Relaxed structures: amorphous SiO2/HfO2 with an oxide layer of 50% C and 50% Ga

Each slab has the added oxide between SiO2 below and HfO2 above. Learned potentials melted, quenched and relaxed it. DFT then relaxed only its middle, for up to 12 steps.

A slab (C4Ga4Hf24O110Si24), relaxed in r2SCAN:
166
Lattice="10.5 0 0 0 10.5 0 0 0 30" pbc="T T F"
O 0.666 5.363 5.43
O 9.705 2.914 5.512
O 2.442 7.147 5.799
O 10.183 0.298 5.939
O 4.953 0.424 5.87
O 7.594 1.298 5.95
O 0.193 8.203 6.036
O 2.316 9.972 6.036
Si 10.303 4.247 6.245
Si 9.18 1.547 6.288
O 4.221 5.457 6.278
Si 0.956 6.766 6.253
O 5.508 2.968 6.405
O 6.653 5.391 6.543
O 4.506 8.368 6.498
Si 0.749 9.684 6.502
Si 6.073 1.426 6.552
Si 3.874 9.891 6.573
O 9.153 5.271 6.704
Si 3.725 6.947 6.735
Si 5.353 4.503 6.923
Si 7.882 5.614 7.549
O 0.578 3.699 7.566
O 9.308 1.839 7.887
O 0.909 6.389 7.852
O 6.154 0.969 8.118
O 0.769 9.697 8.135
O 3.804 10.355 8.137
O 7.91 7.113 8.199
O 3.369 6.848 8.332
O 5.13 4.514 8.544
Si 10.492 2.656 8.662
O 7.689 4.542 8.77
O 1.204 1.643 9.04
Si 2.011 6.292 9.038
Si 4.909 0.551 9.087
Si 0.955 0.092 9.449
Si 6.322 4.718 9.615
O 2.311 4.833 9.698
O 4.406 1.953 9.764
Si 7.635 7.135 9.89
O 9.918 3.336 9.979
O 6.263 6.261 10.122
O 10.087 0.09 10.327
O 1.417 7.162 10.276
O 2.108 10.031 10.435
O 5.166 10.117 10.373
O 7.496 8.597 10.564
O 6.358 3.573 10.734
O 8.709 6.331 10.827
Si 5.035 2.706 11.061
Si 2.534 4.348 11.24
Si 10.425 3.24 11.508
O 1.537 3.125 11.561
O 3.993 3.805 11.571
Si 9.903 0.416 11.906
Si 1.478 6.983 11.896
Si 5.017 0.029 11.951
Si 2.143 9.789 12.044
O 5.458 1.583 12.143
Si 7.518 9.117 12.125
O 9.997 4.563 12.226
O 2.27 5.613 12.22
O 9.825 1.977 12.261
Si 9.243 5.973 12.326
O 8.437 10.425 12.281
O 2.303 8.238 12.47
O 0.015 7.002 12.592
O 3.517 10.463 12.552
O 6.034 9.514 12.668
O 0.73 10.317 12.66
O 8.177 8.068 13.104
O 5.689 4.188 13.733
O 8.356 5.704 13.667
O 5.096 7.033 14.228
C 6.441 3.903 14.546
C 4.605 7.971 14.708
Hf 8.556 7.291 14.885
O 4.11 8.893 15.21
O 7.177 3.58 15.401
O 0.097 6.48 15.573
O 7.254 8.507 15.709
O 10.035 8.539 16.091
C 0.438 7.57 16.233
O 10.303 1.077 16.433
O 3.323 5.681 16.415
O 5.259 1.372 16.593
O 7.991 6.263 16.71
O 10.053 4 16.877
Hf 1.478 5.182 16.89
O 1.444 7.604 16.928
Ga 9.972 10.09 17.337
Ga 0.455 2.414 17.4
O 2.166 3.271 17.407
Hf 8.099 4.234 17.397
C 5.09 0.685 17.491
Ga 4.533 6.023 17.641
Hf 7.268 7.943 17.575
O 5.762 4.689 18.089
O 8.274 9.713 18.092
O 7.88 2.454 18.154
O 5.379 7.646 18.156
O 4.896 10.407 18.358
O 0.748 9.912 18.616
O 1.064 5.535 18.694
O 0.821 2.206 19.25
Ga 2.665 2.507 19.287
O 8.355 4.739 19.257
O 4.536 2.352 19.414
O 3.782 6.005 19.423
O 8.032 7.669 19.498
Hf 4.957 4.334 19.932
O 9.302 0.901 20.135
Hf 8.099 2.521 20.115
Hf 8.113 9.742 20.167
Hf 0.733 0.242 20.309
Hf 4.748 7.564 20.28
O 2.734 0.917 20.41
O 6.716 0.886 20.365
Hf 0.782 4.721 20.426
Hf 4.698 0.481 20.662
O 2.785 3.891 20.702
O 6.058 6.04 20.715
Hf 8.155 6.113 20.687
O 3.447 9.005 20.77
O 6.168 9.02 20.819
O 6.503 3.532 20.914
O 9.808 3.463 20.924
O 9.906 9.167 20.927
O 10.078 6.09 21.026
O 1.135 2.167 22.492
O 4.638 2.164 22.488
O 8.137 2.168 22.487
O 1.144 7.417 22.474
O 4.638 7.415 22.485
O 8.137 7.418 22.478
O 1.143 4.692 22.677
O 4.641 4.691 22.677
O 8.141 4.695 22.675
O 1.142 9.947 22.671
O 4.643 9.943 22.684
O 8.139 9.945 22.678
Hf 2.892 3.576 22.971
Hf 6.391 3.578 22.966
Hf 9.89 3.58 22.972
Hf 2.89 8.829 22.963
Hf 6.391 8.83 22.968
Hf 9.891 8.832 22.957
Hf 1.14 0.911 24.072
Hf 4.642 0.915 24.073
Hf 8.141 0.916 24.071
Hf 1.144 6.169 24.061
Hf 4.642 6.162 24.068
Hf 8.142 6.167 24.063
O 2.89 2.208 24.447
O 6.389 2.209 24.442
O 9.884 2.212 24.449
O 2.885 7.461 24.438
O 6.394 7.458 24.44
O 9.892 7.463 24.428
O 2.893 5.018 24.493
O 6.392 5.016 24.491
O 9.893 5.023 24.491
O 2.887 10.266 24.492
O 6.394 10.266 24.499
O 9.893 10.268 24.488

A slab (C4Ga4Hf24O110Si24), relaxed in r2SCAN:
166
Lattice="10.5 0 0 0 10.5 0 0 0 30" pbc="T T F"
O 9.567 7.525 5.371
O 6.724 8.22 5.35
O 1.742 6.793 5.827
O 4.538 7.1 5.871
Si 8.147 7.855 6.139
Si 0.199 6.823 6.349
Si 5.357 8.448 6.288
O 7.968 3.675 6.52
O 10.166 5.298 6.599
Si 3.17 6.574 6.599
O 4.016 9.436 6.63
O 6.979 1.038 6.812
O 5.403 3.307 6.8
O 3.407 5.007 6.851
O 8.493 9.266 6.921
O 7.877 6.436 6.984
Si 6.842 2.643 7.148
Si 8.683 5.002 7.205
O 6.141 8.973 7.645
Si 7.304 10.127 7.633
Si 4.506 4.257 7.766
O 0.11 7.643 7.751
O 3.148 7.397 8.004
Si 3.329 9.028 8.079
O 1.824 9.548 8.328
O 5.345 5.358 8.68
O 6.963 2.756 8.758
O 3.683 3.305 8.778
O 8.854 4.557 8.779
Si 0.592 8.653 8.915
O 7.638 0.006 9.159
O 9.391 1.949 9.405
O 4.172 9.455 9.395
O 10.077 9.801 9.399
Si 8.347 3.208 9.533
Si 9.037 0.419 9.847
O 1.114 7.75 10.149
Si 3.05 3.892 10.228
Si 5.068 5.724 10.241
O 2.021 5.194 10.274
O 4.101 7.026 10.43
Si 4.362 8.588 10.755
O 4.377 4.467 10.968
O 6.442 6.057 10.963
O 2.404 2.703 11.069
O 8.191 3.44 11.118
Si 1.358 6.46 11.108
O 8.85 0.349 11.438
O 10.358 5.963 11.507
O 5.768 8.534 11.614
O 3.186 9.286 11.614
Si 6.576 7.175 12.13
O 8.181 7.357 12.113
O 0.1 3.001 12.212
Si 1.607 2.473 12.473
Si 9.054 3.36 12.51
O 2.034 6.941 12.512
O 6.529 0.647 12.618
O 1.722 0.82 12.61
Si 9.292 6.298 12.646
O 4.372 0.821 12.798
Si 3 10.366 12.766
Si 8.176 0.593 12.863
O 8.804 4.838 13.187
C 5.5 0.443 13.371
O 8.506 2.082 13.369
O 6.128 6.633 13.569
O 8.52 9.765 13.723
O 2.263 3.158 13.753
O 9.891 7.246 13.854
Ga 1.918 7.882 14.05
O 3.046 9.472 14.123
Si 9.448 8.684 14.483
O 5.548 10.445 14.498
O 0.469 9.264 14.685
O 6.349 3.786 15.333
O 10.19 3.363 15.354
Ga 2.506 2.614 15.467
Hf 6.293 5.914 15.451
Ga 3.848 0.152 15.648
O 1.876 0.802 15.677
O 2.116 7.237 15.666
O 4.128 1.932 15.83
O 9.729 0.605 15.938
O 8.752 8.427 15.931
O 7.287 1.865 15.977
O 6.561 8.023 15.982
Si 0.623 10.354 15.995
C 6.831 3.034 16.245
C 7.504 8.749 16.33
C 0.136 3.567 16.447
O 4.643 6.176 16.438
O 7.941 5.702 16.46
O 1.483 3.643 16.723
O 4.07 9.431 16.973
Ga 8.378 0.852 17.12
Hf 3.326 7.387 17.149
O 7.356 9.76 17.074
O 0.863 9.481 17.319
O 6.907 3.425 17.466
O 9.985 3.757 17.575
Hf 7.941 5.031 18.281
O 2.221 6.207 18.472
O 9.436 1.016 18.665
O 5.848 1.072 18.662
O 6.429 6.177 18.72
Hf 1.085 4.558 18.842
O 9.731 5.8 18.926
Hf 4.441 10.146 18.938
O 2.467 0.418 19.077
O 3.579 8.225 19.101
Hf 0.379 9.921 19.205
O 2.788 3.515 19.3
O 9.254 8.779 19.376
O 7.788 3.34 19.922
O 5.794 9.088 19.968
O 0.498 3.231 20.237
Hf 6.249 1.971 20.308
Hf 6.03 7.204 20.338
Hf 2.372 1.953 20.351
Hf 9.368 2.121 20.379
Hf 2.551 7.077 20.353
Hf 9.715 7.188 20.372
O 1.048 8.434 20.38
O 0.587 0.77 20.841
O 4.313 1.11 20.806
O 0.929 5.871 20.824
O 7.753 0.885 20.917
O 4.335 6.211 20.902
O 7.862 6.426 20.908
O 2.547 2.051 22.527
O 6.059 2.052 22.524
O 9.553 2.058 22.524
O 2.556 7.3 22.519
O 6.051 7.303 22.521
O 9.551 7.305 22.519
O 2.553 4.771 22.715
O 6.052 4.773 22.712
O 9.552 4.778 22.719
O 2.55 10.023 22.716
O 6.052 10.024 22.721
O 9.551 10.028 22.715
Hf 0.801 0.643 23.008
Hf 4.301 0.637 23.007
Hf 7.802 0.643 23.009
Hf 0.804 5.889 23.002
Hf 4.302 5.889 23.002
Hf 7.801 5.891 23.002
Hf 2.551 3.304 24.11
Hf 6.053 3.305 24.106
Hf 9.552 3.305 24.11
Hf 2.551 8.55 24.105
Hf 6.051 8.552 24.108
Hf 9.551 8.555 24.104
O 0.799 2.009 24.485
O 4.304 2.008 24.476
O 7.806 2.01 24.484
O 0.803 4.452 24.533
O 4.303 4.45 24.532
O 7.8 4.453 24.531
O 0.804 7.259 24.473
O 4.302 7.256 24.477
O 7.801 7.259 24.476
O 0.8 9.7 24.532
O 4.298 9.699 24.535
O 7.802 9.701 24.534

A slab (C4Ga4Hf24O110Si24), relaxed in r2SCAN:
166
Lattice="10.5 0 0 0 10.5 0 0 0 30" pbc="T T F"
O 8.241 4.316 5.433
O 5.349 4.508 5.565
O 0.232 5.026 5.552
O 10.277 2.437 5.954
O 2.716 5.594 5.966
O 0.695 7.567 6.022
Si 9.689 3.949 6.138
Si 6.854 4.629 6.247
O 0.072 10.287 6.201
O 8.18 1.117 6.395
Si 1.188 6.043 6.37
O 2.595 9.152 6.381
Si 3.985 4.705 6.491
O 5.634 1.477 6.614
O 3.477 3.138 6.729
Si 0.996 9.025 6.689
Si 9.772 1.103 6.753
O 6.851 6.189 6.757
O 5.046 8.304 7.194
Si 7.044 1.832 7.309
Si 4.295 1.884 7.427
O 6.988 3.467 7.399
Si 3.743 9.258 7.53
O 3.729 0.395 7.744
O 4.532 5.652 7.741
Si 5.669 6.847 7.697
O 9.613 4.097 7.766
O 0.929 5.877 7.981
O 0.747 9.041 8.3
O 9.845 1.242 8.404
O 7.288 1.22 8.805
O 4.702 2.615 8.811
Si 10.188 5.199 8.804
O 3.22 8.6 8.924
O 8.946 6.193 9.088
O 6.398 7.083 9.122
Si 8.718 1.162 9.581
Si 1.727 8.768 9.552
Si 7.662 6.594 9.995
O 0.375 4.598 10.145
Si 4.15 2.942 10.276
O 3.066 4.183 10.341
O 1.197 7.476 10.365
O 1.709 9.984 10.616
O 8.591 10.44 10.685
O 9.221 2.18 10.785
O 3.333 1.694 10.914
O 8.06 7.838 10.939
O 7.232 5.347 10.95
Si 1.639 4.393 11.14
O 5.393 3.108 11.307
Si 9.173 0.925 11.895
Si 1.024 7.14 11.947
O 1.415 3.046 12.056
O 1.765 5.705 12.122
Si 1.42 10.012 12.21
O 10.498 0.202 12.447
Si 2.656 2.027 12.356
O 10 6.951 12.413
Si 8.543 7.67 12.469
Si 7.098 5.214 12.569
O 4.746 8.463 12.73
O 1.569 8.474 12.755
Si 5.19 3.302 12.923
O 2.384 0.566 12.997
O 8.066 4.042 13.116
O 5.585 4.874 13.106
O 8.439 1.428 13.222
O 7.488 6.649 13.179
O 3.676 2.878 13.3
O 8.505 9.014 13.326
C 5.33 8.716 13.691
O 6.164 2.427 13.859
Si 7.779 2.688 13.994
O 5.901 8.977 14.678
Ga 8.173 8.855 15.09
O 0.889 3.114 15.251
O 2.938 6.681 15.435
O 8.303 2.862 15.491
O 8.424 7.215 15.72
O 2.296 9.628 15.728
C 0.624 2.251 15.962
C 3.246 5.74 16.027
O 8.382 10.352 15.97
C 1.45 9.016 16.208
O 3.547 4.777 16.614
O 0.4 1.345 16.673
O 0.579 8.375 16.667
Ga 7.654 3.309 17.148
O 6.335 4.701 17.112
Hf 7.596 6.383 17.243
O 6.407 1.818 17.402
O 6.095 7.67 17.369
Ga 7.734 0.471 17.478
O 8.885 4.696 17.869
O 8.693 2.076 18.461
O 8.815 7.257 18.645
Hf 5.005 4.764 18.74
O 1.302 10.024 18.733
O 6.631 10.078 18.726
O 3.89 2.958 18.756
O 3.893 6.576 18.766
O 9.266 10.042 18.767
O 0.81 3.118 18.87
O 0.862 6.43 18.852
O 4.158 10.059 18.863
Ga 10.447 4.787 19.037
Hf 0.131 1.2 19.07
Hf 0.1 8.329 19.074
Hf 5.329 8.29 19.065
Hf 5.337 1.38 19.157
O 6.449 6.069 19.436
O 6.326 3.405 19.582
Hf 8.044 2.868 20.322
Hf 2.573 3.089 20.341
Hf 2.584 6.479 20.333
Hf 2.743 10.02 20.311
Hf 8.016 6.687 20.397
Hf 7.955 10.011 20.361
O 1.581 1.278 20.504
O 1.555 8.277 20.499
O 6.798 8.348 20.549
O 6.837 1.211 20.604
O 1.496 4.779 20.613
O 9.102 4.771 20.615
O 4.058 4.779 20.715
O 4.078 1.301 20.82
O 9.417 1.265 20.789
O 4.055 8.267 20.799
O 9.4 8.334 20.817
O 2.942 3.036 22.453
O 8.191 3.03 22.454
O 2.941 6.531 22.453
O 8.19 6.533 22.453
O 2.94 10.03 22.452
O 8.19 10.032 22.454
O 0.221 3.031 22.65
O 5.469 6.533 22.649
O 5.47 3.031 22.651
O 0.219 6.527 22.65
O 0.217 10.03 22.65
O 5.47 10.032 22.65
Hf 4.358 1.281 22.934
Hf 9.606 1.281 22.936
Hf 4.356 4.782 22.937
Hf 9.606 4.779 22.937
Hf 4.356 8.282 22.936
Hf 9.605 8.278 22.936
Hf 1.694 3.03 24.04
Hf 6.943 3.031 24.04
Hf 1.693 6.528 24.04
Hf 6.942 6.531 24.039
Hf 1.692 10.029 24.037
Hf 6.944 10.031 24.041
O 2.99 1.282 24.405
O 8.24 1.284 24.412
O 2.989 4.784 24.412
O 8.237 4.782 24.408
O 2.99 8.281 24.41
O 8.241 8.281 24.412
O 0.548 1.281 24.463
O 5.798 1.28 24.465
O 0.547 4.779 24.466
O 5.796 4.782 24.464
O 0.549 8.279 24.46
O 5.799 8.283 24.463

A slab (C4Ga4Hf24O110Si24), relaxed in r2SCAN:
166
Lattice="10.5 0 0 0 10.5 0 0 0 30" pbc="T T F"
O 6.974 1.133 5.471
O 1.548 0.157 5.696
O 4.211 0.313 5.652
O 9.504 0.503 5.661
O 8.792 3.213 5.661
Si 8.408 1.641 6.06
O 10.424 8.464 6.189
Si 5.689 0.572 6.322
O 9.564 5.928 6.309
Si 2.854 0.858 6.368
O 3.076 2.492 6.443
Si 0.152 10.073 6.355
Si 8.686 4.574 6.606
O 7.142 5.053 6.588
O 6.045 9.573 6.816
Si 9.586 7.378 7.086
O 4.683 4.481 7.205
O 8.088 7.968 7.186
O 5.433 1.809 7.358
Si 4.251 2.934 7.504
O 8.391 1.663 7.695
Si 5.97 5.375 7.652
O 5.741 6.997 7.731
Si 6.633 8.383 7.729
O 2.651 0.529 7.978
O 0.504 2.255 8.033
O 0.215 10.229 7.99
O 9.149 4.119 8.1
Si 9.465 2.589 8.497
Si 1.196 0.878 8.612
O 10.138 7.206 8.62
O 3.826 2.789 9.044
O 6.43 4.784 9.088
O 6.766 9.087 9.171
O 9.416 2.42 10.095
O 1.04 0.855 10.219
Si 0.014 7.309 10.195
O 1.659 7.442 10.396
Si 3.712 3.468 10.48
Si 6.035 5.264 10.576
O 4.448 4.897 10.683
O 6.224 6.883 10.728
Si 6.405 8.518 10.672
O 9.904 8.621 10.897
O 2.19 3.689 10.987
Si 10.286 1.482 11.095
O 5.049 9.31 11.124
O 10.083 6.068 11.206
O 4.401 2.307 11.362
O 6.854 4.244 11.532
O 9.249 0.434 11.687
O 7.499 8.942 11.749
Si 2.156 7.803 11.888
O 2.635 9.328 12.102
Si 9.026 9.383 12.055
O 0.443 2.27 12.335
O 3.491 6.905 12.388
Si 4.196 9.639 12.444
Si 1.605 3.372 12.477
Si 0.082 6.037 12.781
Si 4.27 2.133 12.95
O 1.066 7.327 12.962
Si 6.773 3.919 13.129
O 0.943 4.705 13.089
O 4.34 0.531 13.208
O 2.839 2.794 13.394
C 4.124 7.252 13.491
O 5.539 2.889 13.585
O 4.631 8.446 13.555
O 9.402 9.111 13.579
O 6.508 5.379 13.708
O 8.051 3.176 13.765
O 9.433 6.212 13.885
O 4.238 6.45 14.422
O 7.336 0.281 14.579
Ga 7.628 1.951 15.017
O 7.334 7.673 14.992
Ga 8.445 9.489 15.131
Si 8.742 6.853 15.192
Hf 6.034 5.973 15.495
O 5.637 4.215 16.14
O 0.927 5.312 16.062
O 8.207 5.597 16.119
O 9.506 8.001 16.079
O 0.994 1.833 16.177
O 4.108 8.759 16.208
C 1.529 6.07 16.711
O 7.63 2.318 16.782
C 1.485 2.463 17.013
O 8.843 10.296 17.024
O 5.173 7.003 17.16
C 4.528 8.214 17.186
O 2.133 6.812 17.36
Hf 5.844 3.156 17.799
Ga 8.905 5.007 17.768
O 1.977 3.102 17.854
Hf 9.046 8.558 18.113
O 4.539 1.738 18.219
O 9.749 3.431 18.309
O 9.808 6.532 18.287
Hf 8.787 1.418 18.415
O 4.464 8.672 18.412
O 7.198 4.981 18.56
O 4.578 4.451 18.727
O 7.27 7.992 18.879
O 0.371 8.771 18.906
O 7.233 2.428 19.213
Hf 5.804 6.534 19.229
O 0.173 1.238 19.44
O 8.479 10.214 19.644
O 3.85 6.626 19.89
Hf 4.077 1.368 20.065
O 1.597 5.085 20.125
Hf 0.222 6.672 20.12
Hf 0.362 3.37 20.169
O 2.544 10.381 20.215
Hf 3.783 8.666 20.331
O 9.42 5.058 20.423
Ga 6.983 9.363 20.435
Hf 0.567 9.953 20.419
O 5.316 10.331 20.373
Hf 7.58 4.038 20.451
Hf 3.734 4.667 20.475
O 2.375 2.706 20.748
O 5.916 5.264 20.785
O 9.108 2.624 20.942
O 5.279 2.734 20.888
O 5.718 7.941 20.87
O 9.388 7.933 20.891
O 1.865 7.962 20.878
O 0.374 3.932 22.5
O 3.866 3.933 22.497
O 7.378 3.93 22.499
O 0.373 9.181 22.492
O 3.87 9.18 22.491
O 7.378 9.18 22.493
O 0.371 1.404 22.694
O 3.869 1.403 22.691
O 7.374 1.403 22.689
O 0.37 6.651 22.692
O 3.872 6.652 22.692
O 7.37 6.651 22.688
Hf 2.12 2.519 22.983
Hf 5.621 2.517 22.976
Hf 9.123 2.521 22.981
Hf 2.12 7.766 22.974
Hf 5.622 7.767 22.977
Hf 9.121 7.769 22.974
Hf 0.37 5.181 24.085
Hf 3.87 5.181 24.083
Hf 7.371 5.183 24.082
Hf 0.371 10.429 24.08
Hf 3.87 10.428 24.078
Hf 7.373 10.432 24.078
O 5.618 3.886 24.447
O 2.123 9.132 24.448
O 5.622 9.135 24.447
O 9.124 9.135 24.45
O 2.12 1.074 24.509
O 5.622 1.076 24.501
O 9.12 1.078 24.508
O 2.123 3.885 24.459
O 9.126 3.886 24.458
O 2.119 6.328 24.506
O 5.622 6.328 24.509
O 9.117 6.33 24.506

A slab (C4Ga4Hf24O110Si24), relaxed in r2SCAN:
166
Lattice="10.5 0 0 0 10.5 0 0 0 30" pbc="T T F"
O 3.003 5.303 5.455
O 2.218 7.992 5.489
O 0.328 6.162 5.688
O 0.389 10.054 5.726
O 3.007 0.001 6.018
O 3.948 2.685 6.009
Si 1.937 6.441 5.993
O 8.006 0.011 6.146
O 5.602 4.932 6.235
O 9.13 8.247 6.214
Si 4.059 4.326 6.301
Si 1.809 9.397 6.251
O 8.254 5.712 6.453
Si 9.46 9.825 6.509
Si 9.542 6.713 6.566
Si 3.913 1.186 6.728
O 5.473 0.71 6.884
Si 6.841 5.403 7.233
Si 6.946 0.243 7.39
O 2.064 6.485 7.619
O 3.537 4.511 7.782
O 1.465 8.93 7.814
O 9.767 10.467 7.999
O 6.519 6.773 8.056
O 10.076 6.903 8.093
O 3.166 1.264 8.173
O 7.665 1.368 8.341
O 7.048 4.171 8.288
O 6.835 9.361 8.26
Si 1.074 7.456 8.454
Si 9.141 1.09 9.015
Si 6.793 7.977 9.115
O 10.055 2.446 9.251
Si 3.424 3.946 9.274
O 1.985 3.236 9.351
O 4.853 3.184 9.386
Si 3.053 0.394 9.569
Si 6.269 3.884 9.727
O 3.443 9.292 9.706
O 8.162 7.812 9.946
O 1.357 7.181 10.022
Si 0.584 3.308 10.14
O 1.614 0.539 10.33
O 0.082 4.85 10.342
O 5.732 8.248 10.256
O 8.988 0.365 10.42
O 4.138 1.106 10.528
O 5.878 5.284 10.518
O 3.342 4.933 10.561
O 7.036 2.892 10.773
Si 4.325 8.592 10.917
Si 0.532 6.233 11.052
Si 4.538 5.628 11.432
O 3.958 7.149 11.543
Si 8.453 7.803 11.537
O 0.789 2.657 11.616
O 9.953 7.233 11.652
Si 1.324 1.132 11.843
Si 9.043 0.208 12.012
Si 4.206 0.747 12.101
O 4.426 9.635 12.159
Si 6.872 2.336 12.312
O 7.52 6.794 12.349
O 8.44 9.24 12.296
O 0.091 0.316 12.512
O 1.28 5.774 12.486
O 5.463 1.58 12.649
O 2.716 1.096 12.694
O 8.107 1.353 12.654
O 4.734 5.033 12.92
O 6.918 3.609 13.298
O 9.851 5.259 13.565
C 0.619 5.483 13.594
Ga 8.131 5.956 13.797
Si 5.74 4.463 14.102
O 1.313 5.38 14.625
O 6.679 5.625 14.751
O 5.415 8.617 14.807
O 1.702 9.412 14.881
O 8.82 7.531 15.001
O 4.939 3.623 15.191
C 4.599 7.913 15.233
O 3.78 7.198 15.645
C 1.324 8.63 15.654
C 8.228 8.206 15.77
O 1.585 2.727 16.149
O 0.94 7.796 16.374
Hf 1.64 4.565 16.514
O 7.668 8.867 16.512
Ga 1.554 1.14 17.02
O 0.036 0.135 17.151
O 3.056 0.179 17.165
Hf 5.213 3.344 17.186
O 6.415 1.867 17.428
O 6.352 4.881 17.483
O 3.301 4.805 17.583
O 0.131 5.01 17.585
Ga 3.696 0.392 18.822
O 4.223 2.307 18.775
Ga 6.888 0.85 18.887
O 1.306 1.693 18.899
O 8.659 2.001 18.916
O 8.485 7.167 18.891
Hf 10.002 0.493 18.988
O 4.996 7.245 18.975
Hf 6.721 6.009 19.065
O 8.193 10.004 19.069
O 1.548 6.732 19.199
O 5.371 10.263 19.217
Hf 10.035 5.799 19.336
Hf 3.466 5.84 19.388
O 8.186 4.785 19.767
O 5.267 4.785 19.916
O 3.062 9.487 20.056
O 10.432 9.407 20.211
O 10.491 4.141 20.399
O 2.889 4.223 20.45
Hf 8.391 8.511 20.535
Hf 1.492 2.766 20.573
Hf 4.739 2.991 20.585
Hf 8.635 3.034 20.56
Hf 1.542 8.228 20.574
Hf 5.102 8.625 20.555
O 6.66 2.117 20.731
O 10.204 1.649 21.047
O 6.747 7.029 20.951
O 10.181 7.001 21.037
O 3.21 1.685 21.11
O 3.32 7.076 21.07
O 6.779 9.498 21.14
O 1.471 2.904 22.697
O 4.968 2.904 22.694
O 8.469 2.906 22.694
O 1.471 8.152 22.681
O 4.974 8.155 22.68
O 8.478 8.152 22.678
O 1.472 0.377 22.885
O 4.971 0.378 22.889
O 8.474 0.378 22.882
O 1.474 5.622 22.88
O 4.972 5.625 22.873
O 8.473 5.624 22.878
Hf 3.222 1.494 23.181
Hf 6.723 1.494 23.178
Hf 10.223 1.493 23.176
Hf 3.223 6.741 23.159
Hf 6.723 6.742 23.159
Hf 10.224 6.739 23.161
Hf 1.473 4.157 24.279
Hf 4.972 4.16 24.274
Hf 8.471 4.158 24.276
Hf 1.472 9.4 24.269
Hf 4.973 9.402 24.27
Hf 8.474 9.401 24.266
O 6.72 2.864 24.65
O 3.226 8.109 24.632
O 6.725 8.11 24.632
O 10.222 8.103 24.637
O 3.219 0.049 24.703
O 6.726 0.05 24.699
O 10.223 0.046 24.698
O 3.224 2.862 24.654
O 10.218 2.859 24.651
O 3.224 5.306 24.695
O 6.72 5.308 24.693
O 10.223 5.302 24.694
